Relaxed structures from a DFT study of Si substituting for Al at the coincidence interface of NiAl(110) with bcc Ta(110)

They can include metastable forms and reference structures, such as a clean host or a free molecule. Learned potentials proposed many of the starting structures, and made any amorphous part.

A periodic cell (Al47Ni48SiTa36), relaxed in r2SCAN with the first 21 atoms held:
132
Lattice="8.5906 0 0 2.8635 8.0993 0 1.9081 0.719 25.8135" pbc="T T T"
Ta 4.364 1.773 21.035
Ta 7.228 1.773 21.035
Ta 10.091 1.773 21.035
Ta 4.667 7.039 21.037
Ta 7.531 7.039 21.037
Ta 10.395 7.039 21.037
Ta 3.089 4.404 21.104
Ta 5.953 4.404 21.104
Ta 8.816 4.404 21.104
Ni 4.522 8.462 23.332
Ni 7.386 8.462 23.332
Ni 10.249 8.462 23.332
Al 3.049 2.422 23.39
Al 5.913 2.422 23.39
Al 8.776 2.422 23.39
Ni 4.52 4.415 23.36
Ni 7.384 4.415 23.36
Ni 10.247 4.415 23.36
Al 5.99 6.406 23.39
Al 8.854 6.406 23.39
Al 11.718 6.406 23.39
Al 1.178 1.672 1.621
Al 4.041 1.672 1.621
Al 6.904 1.672 1.621
Ni 2.612 3.697 1.624
Ni 5.475 3.696 1.625
Ni 8.338 3.696 1.624
Al 4.047 5.721 1.618
Al 6.91 5.72 1.617
Al 9.773 5.72 1.618
Ni 5.476 7.746 1.608
Ni 8.339 7.745 1.608
Ni 11.202 7.746 1.609
Ni 2.613 5.725 3.645
Ni 5.476 5.725 3.645
Ni 8.338 5.724 3.644
Al 4.045 7.746 3.637
Al 6.907 7.746 3.637
Al 9.77 7.746 3.638
Ni 2.612 1.67 3.654
Ni 5.474 1.667 3.655
Ni 8.338 1.667 3.655
Al 4.044 3.697 3.652
Al 6.907 3.696 3.651
Al 9.77 3.697 3.65
Al 1.181 1.673 5.678
Al 4.043 1.676 5.68
Al 6.906 1.675 5.68
Ni 2.611 3.697 5.684
Ni 5.476 3.695 5.686
Ni 8.339 3.695 5.684
Al 4.045 5.722 5.673
Al 6.907 5.722 5.673
Al 9.769 5.724 5.669
Ni 5.477 7.748 5.66
Ni 8.336 7.755 5.66
Ni 11.204 7.751 5.657
Ni 2.611 1.676 7.704
Ni 5.474 1.687 7.711
Ni 8.34 1.679 7.702
Al 4.028 3.702 7.717
Al 6.917 3.702 7.719
Al 9.767 3.703 7.71
Ni 2.608 5.729 7.686
Ni 5.477 5.714 7.701
Ni 8.34 5.732 7.689
Al 4.049 7.744 7.693
Al 6.908 7.751 7.698
Al 9.771 7.758 7.689
Al 9.771 1.65 9.717
Al 4.036 1.677 9.743
Al 6.912 1.683 9.744
Ni 5.463 3.678 9.724
Al 4.035 5.721 9.723
Al 6.915 5.722 9.723
Al 9.768 5.743 9.704
Ni 5.487 7.763 9.73
Ni 8.351 7.783 9.723
Ni 11.206 7.772 9.715
Ni 2.547 3.675 9.793
Ni 8.387 3.673 9.801
Al 4.025 3.736 11.735
Al 6.85 3.737 11.735
Al 4.067 7.705 11.736
Al 6.958 7.711 11.735
Al 9.818 7.726 11.736
Ni 2.566 1.714 11.776
Ni 5.468 1.68 11.79
Ni 8.382 1.723 11.785
Si 9.732 3.73 11.759
Ni 5.477 5.735 11.761
Ni 8.383 5.659 11.759
Ni 11.149 5.656 11.761
Ta 2.455 3.143 14.047
Ta 4.042 5.767 14.016
Ta 6.897 5.767 14.015
Ta 9.767 5.772 14.011
Ta 5.329 3.125 14.087
Ta 8.201 3.145 14.059
Ta 5.632 8.406 14.07
Ta 8.494 8.396 14.086
Ta 11.357 8.409 14.085
Ta 4.061 1.712 16.375
Ta 6.927 1.713 16.377
Ta 9.791 1.714 16.37
Ta 3.123 4.429 16.409
Ta 5.985 4.431 16.415
Ta 8.849 4.431 16.41
Ta 4.949 7.103 16.418
Ta 7.813 7.101 16.424
Ta 10.678 7.101 16.423
Ta 5.045 3.074 18.692
Ta 7.909 3.075 18.692
Ta 10.773 3.074 18.689
Ta 4.008 5.744 18.701
Ta 6.872 5.744 18.702
Ta 9.736 5.743 18.701
Ta 5.934 8.464 18.737
Ta 8.8 8.463 18.74
Ta 11.662 8.465 18.736
Ni 4.51 2.367 25.406
Ni 7.374 2.368 25.406
Ni 10.237 2.368 25.406
Al 5.952 4.414 25.408
Al 8.815 4.415 25.408
Al 11.679 4.414 25.408
Ni 4.53 6.463 25.404
Ni 7.394 6.463 25.404
Ni 10.257 6.463 25.404
Al 5.952 8.465 25.385
Al 8.816 8.465 25.385
Al 11.68 8.465 25.385

A periodic cell (Al47Ni48SiTa36), relaxed in r2SCAN with the first 21 atoms held:
132
Lattice="8.5906 0 0 2.8635 8.0993 0 1.9081 0.719 25.8135" pbc="T T T"
Ta 4.364 1.773 21.035
Ta 7.228 1.773 21.035
Ta 10.091 1.773 21.035
Ta 4.667 7.039 21.037
Ta 7.531 7.039 21.037
Ta 10.395 7.039 21.037
Ta 3.089 4.404 21.104
Ta 5.953 4.404 21.104
Ta 8.816 4.404 21.104
Ni 4.522 8.462 23.332
Ni 7.386 8.462 23.332
Ni 10.249 8.462 23.332
Al 3.049 2.422 23.39
Al 5.913 2.422 23.39
Al 8.776 2.422 23.39
Ni 4.52 4.415 23.36
Ni 7.384 4.415 23.36
Ni 10.247 4.415 23.36
Al 5.99 6.406 23.39
Al 8.854 6.406 23.39
Al 11.718 6.406 23.39
Al 1.179 1.686 1.622
Al 4.042 1.685 1.621
Al 6.906 1.685 1.621
Ni 2.613 3.711 1.618
Ni 5.476 3.71 1.618
Ni 8.34 3.711 1.619
Al 4.047 5.736 1.617
Al 6.911 5.736 1.617
Al 9.775 5.736 1.618
Ni 5.476 7.759 1.615
Ni 8.34 7.759 1.614
Ni 11.204 7.76 1.614
Al 4.045 3.72 3.643
Al 6.907 3.72 3.643
Al 9.773 3.72 3.643
Ni 2.615 5.75 3.644
Ni 5.476 5.749 3.644
Ni 8.34 5.749 3.645
Al 4.045 7.771 3.646
Al 6.908 7.769 3.646
Al 9.773 7.77 3.644
Ni 2.614 1.692 3.656
Ni 5.475 1.69 3.654
Ni 8.34 1.693 3.656
Al 1.182 1.703 5.68
Al 4.046 1.702 5.681
Al 6.908 1.705 5.678
Ni 2.616 3.723 5.668
Ni 5.475 3.729 5.668
Ni 8.338 3.727 5.665
Al 4.046 5.755 5.673
Al 6.907 5.755 5.672
Al 9.774 5.752 5.668
Ni 5.477 7.782 5.678
Ni 8.342 7.78 5.675
Ni 11.204 7.782 5.676
Ni 2.615 1.702 7.71
Ni 5.477 1.712 7.704
Ni 8.339 1.709 7.703
Al 4.044 3.736 7.7
Al 6.903 3.743 7.695
Al 9.771 3.728 7.691
Ni 2.612 5.755 7.688
Ni 5.476 5.773 7.701
Ni 8.344 5.758 7.685
Al 4.035 7.785 7.717
Al 6.924 7.785 7.715
Al 9.776 7.784 7.708
Al 4.051 1.717 9.743
Al 6.907 1.745 9.717
Al 9.767 1.712 9.744
Ni 2.601 3.713 9.724
Ni 5.465 3.733 9.73
Ni 8.336 3.722 9.716
Al 4.037 5.775 9.722
Al 6.919 5.776 9.722
Al 9.775 5.753 9.703
Ni 5.489 7.817 9.724
Ni 8.406 7.822 9.793
Ni 11.155 7.823 9.802
Al 3.997 3.793 11.734
Al 6.888 3.799 11.733
Al 9.728 3.777 11.734
Al 4.103 7.766 11.738
Al 6.93 7.767 11.737
Ni 2.616 1.727 11.791
Ni 5.517 1.693 11.775
Ni 8.291 1.683 11.786
Ni 5.477 5.766 11.76
Ni 8.396 5.844 11.761
Ni 11.161 5.84 11.759
Si 9.812 7.774 11.761
Ta 4.053 5.763 14.014
Ta 6.906 5.762 14.015
Ta 9.774 5.759 14.009
Ta 2.47 3.131 14.082
Ta 5.334 3.119 14.066
Ta 8.199 3.118 14.081
Ta 5.633 8.402 14.09
Ta 8.507 8.382 14.051
Ta 11.353 8.382 14.063
Ta 4.066 1.702 16.374
Ta 6.926 1.699 16.369
Ta 9.791 1.701 16.375
Ta 3.125 4.424 16.415
Ta 5.989 4.422 16.408
Ta 8.852 4.423 16.413
Ta 4.953 7.093 16.424
Ta 7.816 7.095 16.418
Ta 10.679 7.093 16.419
Ta 5.046 3.07 18.691
Ta 7.908 3.069 18.69
Ta 10.771 3.07 18.692
Ta 4.011 5.738 18.703
Ta 6.875 5.739 18.701
Ta 9.737 5.74 18.701
Ta 5.934 8.459 18.738
Ta 8.798 8.459 18.733
Ta 11.661 8.458 18.737
Ni 4.511 2.373 25.406
Ni 7.375 2.374 25.406
Ni 10.238 2.373 25.406
Al 5.952 4.42 25.406
Al 8.816 4.42 25.406
Al 11.679 4.42 25.406
Ni 4.53 6.468 25.403
Ni 7.394 6.468 25.403
Ni 10.258 6.468 25.404
Al 5.953 8.471 25.387
Al 8.816 8.471 25.387
Al 11.68 8.471 25.387

A periodic cell (Al47Ni48SiTa36), relaxed in r2SCAN with the first 21 atoms held:
132
Lattice="8.5906 0 0 2.8635 8.0993 0 1.9081 0.719 25.8135" pbc="T T T"
Ta 4.364 1.773 21.035
Ta 7.228 1.773 21.035
Ta 10.091 1.773 21.035
Ta 4.667 7.039 21.037
Ta 7.531 7.039 21.037
Ta 10.395 7.039 21.037
Ta 3.089 4.404 21.104
Ta 5.953 4.404 21.104
Ta 8.816 4.404 21.104
Ni 4.522 8.462 23.332
Ni 7.386 8.462 23.332
Ni 10.249 8.462 23.332
Al 3.049 2.422 23.39
Al 5.913 2.422 23.39
Al 8.776 2.422 23.39
Ni 4.52 4.415 23.36
Ni 7.384 4.415 23.36
Ni 10.247 4.415 23.36
Al 5.99 6.406 23.39
Al 8.854 6.406 23.39
Al 11.718 6.406 23.39
Al 1.178 1.68 1.623
Al 4.042 1.681 1.624
Al 6.904 1.68 1.624
Ni 2.613 3.706 1.621
Ni 5.477 3.706 1.622
Ni 8.338 3.703 1.62
Al 4.048 5.73 1.615
Al 6.911 5.729 1.614
Al 9.773 5.729 1.615
Ni 5.478 7.755 1.609
Ni 8.339 7.753 1.611
Ni 11.203 7.754 1.611
Al 4.046 3.71 3.646
Al 6.908 3.709 3.647
Al 9.77 3.711 3.643
Ni 2.613 5.739 3.637
Ni 5.479 5.737 3.638
Ni 8.338 5.741 3.638
Al 4.046 7.76 3.637
Al 6.909 7.762 3.641
Al 9.77 7.761 3.64
Ni 2.613 1.684 3.66
Ni 5.476 1.683 3.664
Ni 8.339 1.68 3.659
Al 1.181 1.692 5.682
Al 4.034 1.692 5.693
Al 6.919 1.692 5.692
Ni 2.611 3.714 5.666
Ni 5.479 3.703 5.677
Ni 8.339 3.716 5.668
Al 4.048 5.734 5.663
Al 6.909 5.741 5.671
Al 9.769 5.748 5.663
Ni 5.477 7.766 5.659
Ni 8.338 7.78 5.669
Ni 11.206 7.769 5.657
Ni 5.477 1.698 7.706
Al 4.034 3.716 7.701
Al 6.916 3.72 7.703
Al 9.767 3.745 7.677
Ni 2.613 5.747 7.68
Ni 5.477 5.732 7.694
Ni 8.341 5.763 7.694
Al 4.049 7.749 7.674
Al 6.901 7.775 7.7
Al 9.784 7.778 7.699
Ni 2.564 1.7 7.76
Ni 8.389 1.698 7.761
Al 4.06 1.702 9.74
Al 6.892 1.701 9.741
Si 9.771 1.701 9.723
Ni 2.55 3.642 9.726
Ni 8.384 3.642 9.723
Ni 5.468 3.709 9.72
Al 4.035 5.744 9.713
Al 6.909 5.752 9.714
Al 9.782 5.761 9.713
Ni 8.349 7.794 9.718
Ni 5.432 7.862 9.721
Ni 11.268 7.862 9.725
Ni 2.55 1.707 11.721
Ni 8.399 1.706 11.721
Al 4.004 3.755 11.727
Al 6.883 3.757 11.722
Al 6.936 7.753 11.723
Al 9.815 7.756 11.728
Ni 5.474 1.706 11.791
Al 9.734 3.79 11.75
Ni 5.48 5.739 11.751
Ni 8.338 5.769 11.752
Ni 11.205 5.755 11.76
Al 4.086 7.722 11.751
Ta 4.043 5.764 14.013
Ta 6.908 5.765 14.007
Ta 9.773 5.765 14.013
Ta 2.479 3.12 14.071
Ta 5.345 3.132 14.08
Ta 8.206 3.126 14.07
Ta 5.623 8.399 14.073
Ta 8.483 8.392 14.083
Ta 11.35 8.404 14.074
Ta 4.066 1.704 16.375
Ta 6.928 1.705 16.375
Ta 9.792 1.705 16.374
Ta 3.127 4.425 16.411
Ta 5.991 4.428 16.413
Ta 8.855 4.425 16.412
Ta 4.952 7.096 16.422
Ta 7.816 7.093 16.423
Ta 10.681 7.095 16.42
Ta 5.049 3.07 18.692
Ta 7.912 3.07 18.692
Ta 10.776 3.069 18.691
Ta 4.012 5.739 18.702
Ta 6.876 5.739 18.703
Ta 9.74 5.739 18.701
Ta 5.935 8.459 18.738
Ta 8.799 8.459 18.738
Ta 11.662 8.46 18.737
Ni 4.511 2.371 25.408
Ni 7.374 2.371 25.408
Ni 10.237 2.371 25.408
Al 5.952 4.418 25.407
Al 8.815 4.417 25.407
Al 11.679 4.417 25.407
Ni 4.531 6.466 25.403
Ni 7.394 6.466 25.401
Ni 10.258 6.466 25.401
Al 5.953 8.47 25.386
Al 8.817 8.469 25.385
Al 11.68 8.469 25.386

A periodic cell (Al47Ni48SiTa36), relaxed in r2SCAN with the first 21 atoms held:
132
Lattice="8.5906 0 0 2.8635 8.0993 0 1.9081 0.719 25.8135" pbc="T T T"
Ta 4.364 1.773 21.035
Ta 7.228 1.773 21.035
Ta 10.091 1.773 21.035
Ta 4.667 7.039 21.037
Ta 7.531 7.039 21.037
Ta 10.395 7.039 21.037
Ta 3.089 4.404 21.104
Ta 5.953 4.404 21.104
Ta 8.816 4.404 21.104
Ni 4.522 8.462 23.332
Ni 7.386 8.462 23.332
Ni 10.249 8.462 23.332
Al 3.049 2.422 23.39
Al 5.913 2.422 23.39
Al 8.776 2.422 23.39
Ni 4.52 4.415 23.36
Ni 7.384 4.415 23.36
Ni 10.247 4.415 23.36
Al 5.99 6.406 23.39
Al 8.854 6.406 23.39
Al 11.718 6.406 23.39
Al 1.179 1.679 1.618
Al 4.041 1.679 1.617
Al 6.904 1.679 1.618
Ni 2.613 3.705 1.62
Ni 5.475 3.704 1.621
Ni 8.339 3.703 1.621
Al 4.047 5.729 1.621
Al 6.91 5.728 1.621
Al 9.774 5.729 1.62
Ni 5.476 7.753 1.611
Ni 8.338 7.752 1.611
Ni 11.203 7.754 1.611
Ni 2.614 1.677 3.648
Ni 5.473 1.683 3.648
Ni 8.339 1.68 3.644
Al 4.044 3.71 3.647
Al 6.906 3.71 3.646
Al 9.772 3.708 3.643
Al 4.045 7.757 3.64
Al 6.907 7.757 3.641
Al 9.77 7.759 3.638
Ni 2.612 5.737 3.651
Ni 5.476 5.737 3.653
Ni 8.339 5.737 3.651
Al 1.182 1.682 5.67
Al 4.044 1.689 5.677
Al 6.905 1.696 5.67
Ni 2.612 3.708 5.668
Ni 5.473 3.721 5.676
Ni 8.341 3.711 5.665
Al 4.032 5.739 5.687
Al 6.919 5.738 5.687
Al 9.771 5.738 5.677
Ni 5.478 7.757 5.668
Ni 8.339 7.769 5.66
Ni 11.2 7.766 5.657
Ni 2.613 1.687 7.706
Ni 5.474 1.702 7.707
Ni 8.338 1.694 7.699
Al 4.034 3.722 7.7
Al 6.91 3.724 7.698
Al 9.769 3.695 7.675
Ni 5.476 5.744 7.693
Al 4.041 7.763 7.695
Al 6.916 7.765 7.697
Al 9.772 7.791 7.672
Ni 2.554 5.744 7.761
Ni 8.396 5.743 7.761
Al 4.043 1.699 9.735
Al 6.914 1.709 9.735
Al 9.761 1.688 9.734
Ni 5.464 3.696 9.721
Ni 8.375 3.75 9.716
Ni 2.555 3.753 9.718
Al 4.062 5.75 9.714
Al 6.889 5.75 9.714
Si 9.771 5.75 9.719
Ni 8.396 7.744 9.716
Ni 11.165 7.747 9.714
Ni 5.486 7.802 9.72
Al 9.735 3.741 11.747
Al 3.997 3.768 11.724
Al 6.881 3.772 11.724
Ni 11.148 5.749 11.684
Ni 8.395 5.755 11.684
Al 4.07 7.737 11.724
Al 6.956 7.74 11.725
Al 9.808 7.767 11.749
Ni 2.609 1.696 11.779
Ni 5.473 1.716 11.781
Ni 8.336 1.707 11.787
Ni 5.476 5.754 11.762
Ta 4.032 5.768 13.998
Ta 6.915 5.766 13.998
Ta 9.769 5.768 13.999
Ta 2.477 3.123 14.082
Ta 5.339 3.142 14.07
Ta 8.201 3.128 14.083
Ta 5.622 8.388 14.072
Ta 8.484 8.407 14.086
Ta 11.352 8.403 14.087
Ta 4.064 1.707 16.374
Ta 6.928 1.708 16.38
Ta 9.792 1.706 16.379
Ta 3.128 4.43 16.411
Ta 5.992 4.43 16.409
Ta 8.855 4.429 16.413
Ta 4.949 7.095 16.418
Ta 7.813 7.095 16.42
Ta 10.677 7.096 16.422
Ta 5.048 3.072 18.691
Ta 7.912 3.072 18.693
Ta 10.776 3.071 18.692
Ta 4.011 5.741 18.701
Ta 6.875 5.741 18.701
Ta 9.739 5.741 18.701
Ta 5.935 8.461 18.737
Ta 8.797 8.461 18.739
Ta 11.662 8.461 18.739
Ni 4.511 2.371 25.404
Ni 7.374 2.37 25.404
Ni 10.237 2.371 25.405
Al 5.952 4.418 25.406
Al 8.815 4.418 25.407
Al 11.679 4.418 25.407
Ni 4.53 6.466 25.406
Ni 7.393 6.466 25.406
Ni 10.257 6.465 25.406
Al 5.953 8.468 25.386
Al 8.816 8.468 25.386
Al 11.68 8.468 25.386

A slab (Al47Ni48SiTa36), relaxed in r2SCAN with the first 21 atoms held:
132
Lattice="8.5906 0 0 2.8635 8.0993 0 0 0 36.48" pbc="T T F"
Ta 1.503 1.775 13.38
Ta 4.367 1.775 13.38
Ta 7.23 1.775 13.38
Ta 3.086 4.408 13.448
Ta 5.95 4.408 13.448
Ta 8.814 4.408 13.448
Ta 4.67 7.041 13.38
Ta 7.533 7.041 13.38
Ta 10.397 7.041 13.38
Ni 1.654 0.359 15.676
Ni 4.518 0.359 15.676
Ni 7.381 0.359 15.676
Al 3.048 2.416 15.734
Al 5.911 2.416 15.734
Al 8.775 2.416 15.734
Ni 1.654 4.408 15.704
Ni 4.518 4.408 15.704
Ni 7.382 4.408 15.704
Al 3.125 6.4 15.734
Al 5.989 6.4 15.734
Al 8.852 6.4 15.734
Ta 0.222 0.36 6.503
Ta 3.085 0.36 6.503
Ta 5.949 0.359 6.503
Ta 2.129 3.048 6.501
Ta 4.993 3.048 6.502
Ta 7.856 3.048 6.502
Ta 4.042 5.77 6.501
Ta 6.905 5.77 6.502
Ta 9.769 5.77 6.502
Ta 1.189 1.706 8.743
Ta 4.053 1.706 8.743
Ta 6.916 1.706 8.743
Ta 3.086 4.409 8.725
Ta 5.949 4.409 8.725
Ta 8.813 4.409 8.725
Ta 4.982 7.111 8.743
Ta 7.846 7.112 8.743
Ta 10.709 7.111 8.743
Ta 2.166 3.079 11.048
Ta 5.03 3.08 11.048
Ta 7.893 3.079 11.048
Ta 4.005 5.738 11.048
Ta 6.869 5.738 11.048
Ta 9.732 5.738 11.048
Ta 0.223 0.359 11.1
Ta 3.086 0.359 11.1
Ta 5.949 0.359 11.1
Al 0.223 0.358 17.729
Al 3.086 0.358 17.729
Al 5.95 0.358 17.729
Ni 1.645 2.36 17.747
Ni 4.508 2.36 17.746
Ni 7.372 2.36 17.747
Al 3.086 4.407 17.749
Al 5.95 4.407 17.749
Al 8.813 4.407 17.75
Ni 4.528 6.455 17.747
Ni 7.392 6.455 17.747
Ni 10.255 6.455 17.746
Ni 1.655 0.357 19.767
Ni 4.519 0.357 19.767
Ni 7.381 0.356 19.767
Al 3.084 2.382 19.773
Al 5.948 2.382 19.772
Al 8.811 2.382 19.772
Ni 1.655 4.406 19.774
Ni 4.518 4.407 19.774
Ni 7.382 4.406 19.776
Al 3.089 6.431 19.773
Al 5.953 6.431 19.772
Al 8.816 6.431 19.772
Al 0.222 0.355 21.795
Al 3.087 0.357 21.795
Al 5.95 0.356 21.795
Ni 1.653 2.376 21.798
Ni 4.519 2.378 21.797
Ni 7.381 2.376 21.799
Al 3.086 4.406 21.799
Al 5.95 4.406 21.798
Al 8.813 4.405 21.798
Ni 4.519 6.435 21.798
Ni 7.382 6.435 21.799
Ni 10.245 6.433 21.797
Ni 1.655 0.356 23.82
Ni 4.52 0.356 23.821
Ni 7.38 0.355 23.821
Al 3.087 2.381 23.823
Al 5.951 2.381 23.825
Al 8.811 2.381 23.824
Ni 1.65 4.406 23.824
Ni 4.522 4.405 23.824
Ni 7.382 4.405 23.826
Al 3.086 6.429 23.823
Al 5.952 6.43 23.824
Al 8.812 6.43 23.825
Al 0.221 0.358 25.843
Al 3.088 0.352 25.843
Al 3.086 4.405 25.836
Al 5.95 0.355 25.851
Ni 1.647 2.38 25.852
Ni 4.525 2.378 25.857
Ni 7.382 2.384 25.865
Al 5.947 4.404 25.85
Al 8.816 4.405 25.85
Ni 4.525 6.429 25.852
Ni 7.381 6.425 25.865
Ni 10.239 6.432 25.857
Al 3.086 2.366 27.846
Al 3.086 6.443 27.846
Ni 1.655 0.355 27.858
Ni 4.514 0.35 27.864
Ni 7.386 0.359 27.864
Al 5.941 2.379 27.896
Al 8.821 2.383 27.895
Ni 1.679 4.404 27.872
Ni 4.493 4.404 27.872
Ni 7.382 4.404 27.852
Al 5.942 6.426 27.895
Al 8.822 6.43 27.896
Ni 1.727 2.44 29.8
Ni 4.447 2.438 29.803
Ni 7.378 2.381 29.798
Ni 4.446 6.369 29.8
Ni 7.386 6.427 29.798
Ni 10.316 6.371 29.803
Si 3.086 4.404 29.855
Al 3.075 0.332 29.97
Al 0.235 0.378 29.97
Al 5.95 0.355 29.968
Al 5.958 4.405 29.963
Al 8.806 4.404 29.963

A slab (Al47Ni48SiTa36), relaxed in r2SCAN with the first 21 atoms held:
132
Lattice="8.5906 0 0 2.8635 8.0993 0 0 0 36.48" pbc="T T F"
Ta 1.503 1.775 13.38
Ta 4.367 1.775 13.38
Ta 7.23 1.775 13.38
Ta 3.086 4.408 13.448
Ta 5.95 4.408 13.448
Ta 8.814 4.408 13.448
Ta 4.67 7.041 13.38
Ta 7.533 7.041 13.38
Ta 10.397 7.041 13.38
Ni 1.654 0.359 15.676
Ni 4.518 0.359 15.676
Ni 7.381 0.359 15.676
Al 3.048 2.416 15.734
Al 5.911 2.416 15.734
Al 8.775 2.416 15.734
Ni 1.654 4.408 15.704
Ni 4.518 4.408 15.704
Ni 7.382 4.408 15.704
Al 3.125 6.4 15.734
Al 5.989 6.4 15.734
Al 8.852 6.4 15.734
Ta 0.222 0.359 6.503
Ta 3.085 0.359 6.503
Ta 5.949 0.359 6.503
Ta 2.129 3.048 6.502
Ta 4.994 3.048 6.502
Ta 7.856 3.048 6.502
Ta 4.042 5.77 6.501
Ta 6.905 5.77 6.502
Ta 9.769 5.77 6.502
Ta 1.189 1.706 8.743
Ta 4.053 1.706 8.743
Ta 6.916 1.706 8.743
Ta 3.086 4.409 8.725
Ta 5.949 4.409 8.725
Ta 8.813 4.409 8.725
Ta 4.982 7.111 8.743
Ta 7.846 7.111 8.743
Ta 10.709 7.111 8.743
Ta 2.166 3.079 11.048
Ta 5.03 3.079 11.048
Ta 7.894 3.079 11.048
Ta 4.005 5.738 11.048
Ta 6.869 5.738 11.048
Ta 9.732 5.738 11.048
Ta 0.223 0.359 11.1
Ta 3.086 0.359 11.1
Ta 5.949 0.359 11.1
Al 0.223 0.358 17.729
Al 3.087 0.358 17.729
Al 5.95 0.358 17.729
Ni 1.645 2.36 17.745
Ni 4.508 2.361 17.745
Ni 7.372 2.36 17.745
Al 3.086 4.409 17.75
Al 5.95 4.409 17.749
Al 8.813 4.408 17.75
Ni 4.528 6.456 17.747
Ni 7.392 6.456 17.748
Ni 10.255 6.455 17.747
Ni 1.655 0.359 19.767
Ni 4.519 0.359 19.768
Ni 7.381 0.356 19.766
Al 3.085 2.384 19.77
Al 5.947 2.383 19.769
Al 8.81 2.383 19.77
Ni 1.654 4.407 19.776
Ni 4.519 4.41 19.775
Ni 7.381 4.407 19.777
Al 3.089 6.432 19.774
Al 5.953 6.433 19.774
Al 8.816 6.431 19.774
Al 0.222 0.358 21.791
Al 3.088 0.356 21.794
Al 5.949 0.356 21.794
Ni 1.654 2.378 21.791
Ni 4.52 2.376 21.793
Ni 7.379 2.38 21.793
Al 3.087 4.407 21.796
Al 5.951 4.408 21.799
Al 8.812 4.408 21.799
Ni 4.519 6.436 21.802
Ni 7.382 6.436 21.804
Ni 10.245 6.436 21.802
Ni 4.52 0.347 23.822
Ni 1.654 0.358 23.807
Ni 7.381 0.361 23.809
Al 3.088 2.376 23.818
Al 5.95 2.382 23.825
Al 8.812 2.389 23.818
Ni 1.655 4.406 23.815
Ni 4.519 4.403 23.817
Ni 7.38 4.417 23.829
Al 3.087 6.431 23.827
Al 5.94 6.431 23.836
Al 8.824 6.431 23.836
Al 0.221 0.378 25.815
Al 3.079 0.352 25.842
Al 5.96 0.353 25.843
Al 3.088 4.385 25.819
Al 5.941 4.409 25.846
Al 8.821 4.411 25.846
Ni 1.655 2.381 25.856
Ni 4.518 2.373 25.861
Ni 7.382 2.389 25.861
Ni 4.467 6.433 25.914
Ni 7.382 6.431 25.857
Ni 10.297 6.429 25.914
Ni 1.601 0.309 27.846
Ni 7.434 0.309 27.846
Ni 4.521 0.358 27.846
Ni 7.379 4.405 27.85
Ni 4.466 4.454 27.85
Al 3.078 2.369 27.873
Al 5.95 2.381 27.872
Al 8.822 2.393 27.874
Ni 1.708 4.453 27.851
Si 3.087 6.431 27.859
Al 5.965 6.432 27.871
Al 8.799 6.431 27.87
Ni 4.449 6.432 29.712
Ni 10.314 6.432 29.712
Ni 1.655 2.382 29.788
Ni 4.517 2.372 29.781
Ni 7.382 2.392 29.781
Ni 7.382 6.431 29.782
Al 3.076 0.345 29.951
Al 0.22 0.382 30.009
Al 5.963 0.35 29.95
Al 3.089 4.381 30.011
Al 5.937 4.414 29.952
Al 8.825 4.418 29.952
